Relaxed point defects in GaIn3As4 (I-42m)

Each is one defect in a periodic cell, named by the atoms that it adds and removes. Nearby atoms may have rearranged, and its site needn't be the most stable one. Unless it was free, the lattice is the bulk crystal's, which may come from another functional.

One interstitial In atom (As24Ga6In19, charge +3), relaxed in r2SCAN:
49
Lattice="2.9997 -8.9992 -5.9887 2.9997 8.9992 -5.9887 8.9992 -2.9997 5.9887" pbc="T T T"
In 6.193 -3.003 -8.972
As 4.442 -4.468 -7.385
As 7.616 -1.537 -7.386
As 4.472 1.607 -7.379
Ga 9.038 -3 -6.018
In 6.014 0.003 -5.969
Ga 8.984 2.984 -6.012
In 6.114 -6.133 -5.915
Ga 3.012 -3.02 -5.872
As 7.569 -4.389 -4.596
As 13.604 -4.405 -4.558
As 10.413 -1.564 -4.577
As 7.584 1.579 -4.567
As 4.448 4.402 -4.592
As 4.403 -7.581 -4.538
As 4.457 -1.574 -4.544
In 12.024 -6.025 -3.11
In 6.013 -9.011 -3.02
In 3.013 -5.979 -2.976
In 8.833 -6.019 -2.99
In 5.987 -3.023 -3
In 12.025 -2.822 -2.988
In 3.008 -0.046 -3.004
In 9.003 0.015 -3.04
In 6.008 2.984 -3.043
As 7.445 -1.427 -1.496
As 4.601 1.402 -1.487
As 10.608 1.389 -1.487
As 7.394 4.591 -1.5
As 10.52 -10.635 -1.411
As 7.394 -7.471 -1.406
As 4.597 -4.581 -1.438
As 10.586 -4.576 -1.411
As 1.451 -1.465 -1.446
In 9.008 3.001 -0.226
Ga 5.937 -0.107 -0.117
Ga 0.106 0.043 -0.108
In 9.009 -8.996 0.01
In 3.038 -3.014 -0.007
Ga 12 0.01 -0.019
In 8.902 -2.927 0.064
As 7.436 -4.624 1.41
As 10.628 -1.462 1.405
As 4.592 -1.432 1.435
As 7.405 1.388 1.42
As 10.571 -7.453 1.457
In 6.018 -3.038 2.937
In 9.019 -6.005 2.977
In 8.99 -0.203 2.994

In in place of one As atom (As23Ga6In19, charge -2), loosely relaxed in r2SCAN:
48
Lattice="2.9997 -8.9992 -5.9887 2.9997 8.9992 -5.9887 8.9992 -2.9997 5.9887" pbc="T T T"
In 5.994 -2.942 -9.009
In 9.024 -0.008 -8.96
In 5.995 3.021 -8.95
As 4.449 -4.372 -7.451
As 7.616 -1.614 -7.39
As 4.383 1.613 -7.372
In 6.006 -5.985 -5.957
Ga 3.017 -2.986 -6.001
Ga 9.031 -3.007 -5.957
In 6.019 0.006 -6.022
As 13.532 -4.435 -4.612
As 4.444 -1.559 -4.558
As 10.469 -1.555 -4.556
As 7.606 1.584 -4.582
As 4.408 4.44 -4.557
In 4.383 -7.612 -4.546
As 7.627 -4.413 -4.543
In 8.984 -6.02 -2.972
In 6.002 -3.025 -3.003
In 12.033 -2.989 -2.997
In 3.005 -0.012 -2.972
In 9.009 -0.005 -3.011
In 6.009 2.994 -3.036
As 10.522 -10.602 -1.487
As 1.384 -1.468 -1.489
As 4.606 1.446 -1.463
As 7.421 4.569 -1.452
As 7.471 -7.458 -1.385
As 10.588 -4.565 -1.444
As 4.563 -4.537 -1.396
As 7.432 -1.429 -1.448
As 10.563 1.424 -1.435
In 9.083 -8.981 0.025
Ga 6.023 -5.995 -0.042
In 2.988 -2.961 0
In 9.005 -3.003 -0.001
Ga 5.979 -0.02 -0.023
Ga 11.951 -0.013 0.04
In 8.955 2.972 0.01
As 7.414 -4.585 1.413
As 4.588 -1.44 1.432
As 7.389 1.397 1.438
As 10.598 -7.373 1.451
As 10.537 -1.425 1.485
In 8.982 -6.016 2.947
In 5.983 -3.012 2.944
In 8.974 0.021 3.036
Ga 8.966 -3.021 5.911

In in place of one As atom (As23Ga6In19, charge -1, atomic moments summing to 0.6 μB), loosely relaxed in r2SCAN:
48
Lattice="2.9997 -8.9992 -5.9887 2.9997 8.9992 -5.9887 8.9992 -2.9997 5.9887" pbc="T T T"
In 5.99 -2.956 -9.029
In 9.02 0.037 -8.847
In 6.026 2.988 -8.823
As 4.454 -4.378 -7.46
As 7.582 -1.608 -7.393
As 4.369 1.576 -7.359
In 6.058 -5.965 -6.001
Ga 3.031 -3.003 -5.996
Ga 9.044 -2.998 -5.976
In 6.006 -0.004 -5.987
In 4.388 -7.594 -4.622
As 13.51 -4.455 -4.613
As 7.636 -4.395 -4.56
As 7.612 1.58 -4.582
As 4.409 4.434 -4.567
As 4.431 -1.57 -4.542
As 10.457 -1.561 -4.548
In 6.017 2.999 -3.051
In 9.005 -6.001 -2.997
In 6.015 -3.015 -3.013
In 12.019 -3.01 -2.999
In 2.997 -0.005 -2.979
In 8.998 -0.01 -3.001
As 10.514 -10.597 -1.509
As 1.377 -1.465 -1.5
As 4.618 1.446 -1.492
As 7.418 4.576 -1.467
As 7.499 -7.409 -1.364
As 10.589 -4.58 -1.431
As 4.601 -4.517 -1.371
As 7.422 -1.431 -1.436
As 10.565 1.415 -1.444
Ga 11.918 5.949 -0.09
In 9.074 -9.014 0.027
Ga 6.038 -5.976 0
In 2.957 -2.961 -0.009
In 9.011 -2.999 -0.006
Ga 5.972 -0.001 -0.03
Ga 11.947 -0.005 0.037
In 8.95 2.967 -0.016
As 7.436 -4.567 1.439
As 4.515 -1.38 1.421
As 7.391 1.401 1.428
As 10.652 -7.456 1.451
As 10.542 -1.422 1.472
In 9.007 -6.054 2.945
In 5.948 -2.984 2.931
In 8.98 0.024 3.021

As in place of one Ga atom (As49Ga11In36, charge +2), relaxed in r2SCAN:
96
Lattice="-8.9992 -8.9992 -5.9887 8.9992 -8.9992 -5.9887 5.9995 -5.9995 11.9773" pbc="T T T"
As 1.428 -16.573 -10.533
In -0.061 -14.971 -8.957
As 1.582 -19.576 -7.388
As -1.579 -16.411 -7.392
As -4.426 -13.563 -7.43
As 1.585 -13.588 -7.443
In 0.006 -17.99 -5.955
Ga -3.01 -14.978 -5.968
Ga 3.006 -14.998 -5.992
In 0.003 -12.003 -5.995
In 5.973 -12.028 -6.043
Ga 2.979 -8.998 -5.986
In -5.97 -12.024 -5.924
As -1.567 -13.572 -4.552
As -4.395 -10.42 -4.553
As 1.577 -10.429 -4.555
As -1.568 -7.575 -4.552
As 4.4 -7.569 -4.552
As 4.42 -19.584 -4.531
As 1.593 -16.41 -4.546
As 4.43 -13.572 -4.549
As 7.577 -10.42 -4.54
In 3.007 -17.989 -2.984
In 0.008 -14.993 -2.992
In 6.005 -15.001 -2.991
In -2.98 -12.008 -2.983
In 2.999 -11.997 -2.996
In 9.069 -12.024 -2.967
In -5.972 -9.066 -2.968
In 0.002 -9.003 -2.998
In 5.974 -8.93 -2.966
In -3.004 -6.02 -3.004
In 2.984 -5.99 -2.977
As 4.597 -10.581 -1.457
As 1.429 -19.419 -1.436
As -1.408 -16.581 -1.442
As 4.574 -16.565 -1.429
As -4.575 -13.421 -1.441
As 1.427 -13.416 -1.437
As 7.428 -13.407 -1.45
As -1.421 -10.57 -1.438
As -4.589 -7.426 -1.446
As 1.425 -7.431 -1.439
As -1.425 -4.597 -1.439
Ga 0.005 -17.992 0.008
Ga 6.006 -17.975 0
In 2.997 -14.986 0.009
In 9.012 -14.99 -0.001
Ga -5.979 -12.014 0.018
Ga 0.015 -11.981 -0.014
Ga 6.014 -11.991 -0.004
In -3.001 -9.009 0.001
In 3.016 -8.998 -0.007
Ga 0.002 -6.019 -0.005
In 2.973 -20.966 0.059
As 4.579 -19.394 1.436
As 7.425 -16.557 1.434
As -1.418 -13.419 1.404
As 4.589 -13.412 1.426
As 1.435 -10.572 1.427
As 7.427 -10.576 1.441
As -1.431 -7.42 1.43
As 4.583 -7.424 1.434
As 1.426 -4.601 1.435
As 1.413 -16.571 1.451
As 10.592 -13.416 1.458
In 2.998 -17.976 3.007
In 8.986 -18 2.976
In 11.975 -15.069 2.97
In 6.002 -14.984 2.995
In 0.028 -14.93 2.972
In -2.932 -11.973 2.969
In 3.021 -11.984 2.977
In 8.998 -11.998 3.003
In 0.015 -8.986 2.972
In 6.006 -8.997 2.996
In 3.015 -6.016 3.003
As -1.571 -16.424 4.541
As 4.434 -16.415 4.55
As 1.606 -13.569 4.549
As 13.572 -13.571 4.54
As -1.57 -10.396 4.549
As 4.431 -10.421 4.549
As 1.573 -7.575 4.549
As 10.399 -16.424 4.555
As 7.576 -13.565 4.558
In 0.032 -11.969 5.926
As -2.998 -14.998 5.987
Ga 3.024 -14.995 5.989
In 6 -11.988 5.996
Ga 2.987 -9.018 5.965
In 6.007 -6.005 5.962
As 1.574 -10.43 7.43
As 7.584 -10.403 7.44
As 4.417 -7.583 7.39
In 5.936 -9.023 8.956

As in place of one In atom (As49Ga12In35, charge +2), relaxed in r2SCAN:
96
Lattice="-8.9992 -8.9992 -5.9887 8.9992 -8.9992 -5.9887 5.9995 -5.9995 11.9773" pbc="T T T"
As 1.365 -16.496 -10.457
As 0.004 -14.993 -8.983
As -1.493 -16.353 -7.504
As 1.5 -13.632 -7.508
In 0.072 -18.008 -5.987
Ga 2.987 -15.073 -5.994
Ga -2.978 -14.912 -6.002
In -0.061 -11.981 -5.991
In 5.989 -12.03 -5.992
As 4.432 -19.576 -4.559
As 4.383 -13.594 -4.576
As -4.449 -10.383 -4.555
As 1.584 -10.447 -4.586
As 7.575 -10.45 -4.555
As -1.561 -7.569 -4.56
As 1.58 -16.429 -4.518
As -1.577 -13.55 -4.524
As 4.391 -7.584 -4.546
In 3.025 -18.022 -2.972
In 0.012 -14.98 -2.968
In 5.979 -15.028 -2.995
In -3.023 -11.962 -2.974
In 3.021 -11.983 -2.996
In 8.998 -12.031 -2.997
In 0.005 -9.013 -3.014
In 6.003 -9.002 -3.05
In -2.962 -5.992 -2.995
In 2.972 -5.995 -2.993
In -5.991 -8.993 -2.929
As 1.453 -19.419 -1.397
As -1.406 -16.572 -1.432
As 4.58 -16.613 -1.389
As -4.566 -13.427 -1.441
As 1.452 -13.405 -1.43
As 7.398 -13.428 -1.448
As -1.407 -10.574 -1.44
As 10.581 -10.607 -1.445
As 4.61 -10.544 -1.436
As -4.542 -7.415 -1.435
As 1.421 -7.437 -1.443
As -1.406 -4.567 -1.432
As 4.548 -4.563 -1.436
Ga 0.012 -17.992 0.014
Ga 6.083 -18.007 0.008
In -2.985 -14.994 0.001
In 3.019 -14.988 0.013
In 9.022 -14.981 -0.037
Ga -5.981 -12.013 0.004
Ga 0.013 -11.994 0.001
Ga 6.014 -11.989 0.002
In -2.972 -9.008 0.01
In 3.008 -8.991 -0.002
Ga 0.005 -6.006 -0.008
In 2.978 -2.98 0.02
As 1.459 -16.588 1.442
As 7.435 -16.539 1.429
As -1.396 -13.43 1.434
As 4.578 -13.396 1.442
As 10.577 -13.416 1.431
As 1.433 -10.569 1.431
As 7.442 -10.547 1.416
As -1.419 -7.416 1.436
As 4.638 -7.419 1.383
As 1.429 -4.59 1.428
As 4.64 -19.491 1.518
In 9.004 -17.995 2.927
In 0.02 -15 3.004
In 6.01 -14.96 2.994
In 11.969 -15.029 2.977
In -2.991 -12.013 2.972
In 2.993 -11.982 3.01
In 9.026 -11.979 2.994
In 0.025 -8.981 2.982
In 6.019 -8.987 2.99
In 3.042 -5.998 2.962
In 2.998 -17.989 3.056
As 4.42 -16.378 4.55
As 13.555 -13.58 4.525
As 7.587 -13.547 4.549
As -1.566 -10.425 4.524
As 4.438 -10.408 4.543
As 1.608 -7.566 4.53
As 10.398 -16.46 4.556
As -1.575 -16.362 4.597
As 1.555 -13.559 4.579
Ga 2.992 -14.968 6.003
Ga 8.988 -15.005 5.967
Ga 14.921 -14.978 6
In 11.991 -12.063 6
In 6.008 -11.975 5.993
In 0.013 -11.93 5.995
Ga 3.027 -8.979 5.972
As 1.619 -10.412 7.423
As 7.577 -10.39 7.441
As 4.436 -7.567 7.424
In 6.004 -8.962 9.009

Ga in place of one As atom (As47Ga13In36, charge -2), relaxed in r2SCAN:
96
Lattice="-8.9992 -8.9992 -5.9887 8.9992 -8.9992 -5.9887 5.9995 -5.9995 11.9773" pbc="T T T"
Ga 1.389 -16.608 -10.554
In 0.061 -15.069 -9.035
As 1.616 -19.58 -7.417
As -1.588 -16.386 -7.408
As -4.419 -13.563 -7.419
As 1.554 -13.572 -7.416
Ga 2.996 -15.001 -6.007
In -5.988 -11.959 -5.989
In 0.017 -11.995 -5.979
In 5.988 -12.016 -5.97
Ga 3.017 -8.997 -5.986
As 1.577 -16.431 -4.566
As 7.561 -10.438 -4.58
As -1.589 -7.574 -4.551
As 4.444 -7.572 -4.556
As 4.431 -19.583 -4.549
As -1.566 -13.586 -4.549
As 4.401 -13.59 -4.547
As -4.4 -10.418 -4.529
As 1.582 -10.4 -4.536
In -6.061 -8.932 -3.053
In 3.003 -17.999 -3.003
In 0.015 -15.008 -3.003
In 6.002 -14.993 -2.999
In -2.988 -11.999 -3.003
In 3.007 -11.99 -2.989
In 9.011 -11.959 -2.995
In -0.004 -8.982 -2.987
In 6.039 -8.991 -2.992
In -3.029 -5.996 -2.987
In 3.021 -5.997 -2.997
As 7.433 -13.414 -1.452
As 1.432 -19.421 -1.436
As -1.419 -16.569 -1.437
As 4.577 -16.57 -1.444
As -4.569 -13.413 -1.428
As 1.424 -13.417 -1.437
As -1.419 -10.571 -1.429
As 4.587 -10.564 -1.437
As -4.569 -7.445 -1.422
As 1.431 -7.407 -1.435
As -1.424 -4.573 -1.449
Ga 6.031 -23.957 0.024
In 3.04 -20.987 0.003
Ga 0.008 -17.996 -0.003
Ga 5.994 -18.012 -0.011
In -2.983 -14.979 0.014
In 3 -15.002 -0.001
In 8.982 -15.007 -0.002
Ga 0.005 -11.993 0.007
Ga 6.011 -12 -0.01
Ga 11.986 -12.008 0.017
In -2.992 -8.983 0.016
In 3.005 -8.995 0.004
In 9 -9.002 -0.037
Ga 0.007 -5.974 -0.002
Ga 5.987 -6.007 0.014
As 1.405 -16.556 1.44
As 7.422 -16.593 1.435
As 4.594 -13.424 1.422
As 10.555 -13.438 1.434
As 1.433 -10.571 1.441
As 7.425 -10.571 1.43
As -1.399 -7.403 1.438
As 1.431 -4.552 1.434
As 4.582 -19.401 1.46
As -1.412 -13.404 1.454
As 4.559 -7.413 1.461
In 2.998 -17.988 2.981
In 9.004 -18.032 2.997
In 0.001 -14.989 3.031
In 6.006 -15.012 2.989
In 11.982 -15.001 2.989
In -2.999 -11.989 3.031
In 3.011 -12.017 2.989
In 9.001 -11.994 2.995
In -0.005 -8.995 3
In 6.003 -8.998 2.994
In 2.985 -5.982 3.01
As 7.58 -13.583 4.547
As 13.553 -13.598 4.528
As 4.425 -10.421 4.549
As 4.432 -16.426 4.553
As 10.418 -16.435 4.552
As 1.594 -13.551 4.552
As -1.552 -10.41 4.555
As 1.58 -7.575 4.56
Ga 2.994 -15.006 5.977
In 5.994 -12.013 5.985
Ga 3.018 -8.987 6.002
In -0.059 -12.066 6.087
As 1.593 -10.409 7.399
As 7.586 -10.441 7.403
As 4.442 -7.563 7.423
In 6.017 -9.013 8.965
As 7.4 -7.439 10.523
